Relaxed crystal structures

V3Al (Pm-3n), no spin, relaxed in r2SCAN:
{"group": "Pm-3n", "cell": {"a": 4.782}, "sites": [["V", "6c", 0.25, 0, 0.5], ["Al", "2a", 0, 0, 0]]}

V3Be (Pm-3n), relaxed in r2SCAN:
{"group": "Pm-3n", "cell": {"a": 4.61}, "sites": [["V", "6c", 0.25, 0, 0.5], ["Be", "2a", 0, 0, 0]]}

V3B (Pm-3n), relaxed in r2SCAN:
{"group": "Pm-3n", "cell": {"a": 4.472}, "sites": [["V", "6c", 0.25, 0, 0.5], ["B", "2a", 0, 0, 0]]}
